Relaxed crystal structures

SiOBr2 (I-4), relaxed in r2SCAN:
{"group": "I-4", "cell": {"a": 11.801, "c": 7.208}, "sites": [["Si", "8g", 0.1777, 0.0489, 0.0346], ["O", "8g", 0.0718, 0.1355, 0.0455], ["Br", "8g", 0.246, 0.028, 0.314], ["Br", "8g", 0.3064, 0.1152, 0.845]]}

Si2O3Br2 (I41), relaxed in r2SCAN:
{"group": "I4_1", "cell": {"a": 9.119, "c": 7.388}, "sites": [["Si", "8b", 0.8548, 0.094, 0.0636], ["O", "8b", 0.8984, 0.2575, 0.1305], ["O", "4a", 0, 0, 0.0181], ["Br", "8b", 0.7256, 0.9895, 0.2782]]}

BOBr (P63/m), relaxed in r2SCAN:
{"group": "P6_3/m", "cell": {"a": 8.052, "c": 7.048}, "sites": [["B", "6h", 0.5041, 0.6688, 0.25], ["O", "6h", 0.1618, 0.6645, 0.25], ["Br", "6h", 0.742, 0.6716, 0.25]]}

BOBr (P41), relaxed in r2SCAN:
{"group": "P4_1", "cell": {"a": 8.183, "c": 4.187}, "sites": [["B", "4a", 0.1826, 0.9015, 0.085], ["O", "4a", 0.1789, 0.0481, 0.2315], ["Br", "4a", 0.3903, 0.7987, 0.0207]]}

BOBr (I4/m), relaxed in r2SCAN:
{"group": "I4/m", "cell": {"a": 8.584, "c": 7.072}, "sites": [["B", "8h", 0.101, 0.1857, 0], ["O", "8h", 0.0564, 0.809, 0], ["Br", "8h", 0.2071, 0.3835, 0]]}

Si2OBr6 (P42nm), relaxed in r2SCAN:
{"group": "P4_2nm", "cell": {"a": 9.891, "c": 6.648}, "sites": [["Si", "4c", 0.1136, 0.1136, 0], ["O", "2a", 0, 0, 0.0413], ["Br", "4c", 0.1414, 0.1414, 0.6761], ["Br", "8d", 0.0475, 0.3035, 0.139]]}

Si2O3Br2 (P-4), relaxed in r2SCAN:
{"group": "P-4", "cell": {"a": 7.047, "c": 8.137}, "sites": [["Si", "4h", 0.281, 0.9777, 0.069], ["O", "4h", 0.1749, 0.1808, 0.0522], ["O", "2g", 0, 0.5, -0.0165], ["Br", "4h", 0.2569, 0.8769, 0.3226]]}

Si5O8Br4 (I-4), relaxed in r2SCAN:
{"group": "I-4", "cell": {"a": 11.433, "c": 6.387}, "sites": [["Si", "2b", 0, 0, 0.5], ["Si", "8g", 0.1491, 0.0651, 0.1194], ["O", "8g", 0.1122, 0.0295, 0.3552], ["O", "8g", 0.0513, 0.1536, 0.0258], ["Br", "8g", 0.3205, 0.147, 0.1194]]}

SiOBr2 (P-4), relaxed in r2SCAN:
{"group": "P-4", "cell": {"a": 8.5, "c": 7.266}, "sites": [["Si", "4h", 0.2257, 0.1289, 0.0329], ["O", "4h", 0.0561, 0.2114, 0.012], ["Br", "4h", 0.3071, 0.1589, 0.3164], ["Br", "4h", 0.3907, 0.2349, 0.8384]]}
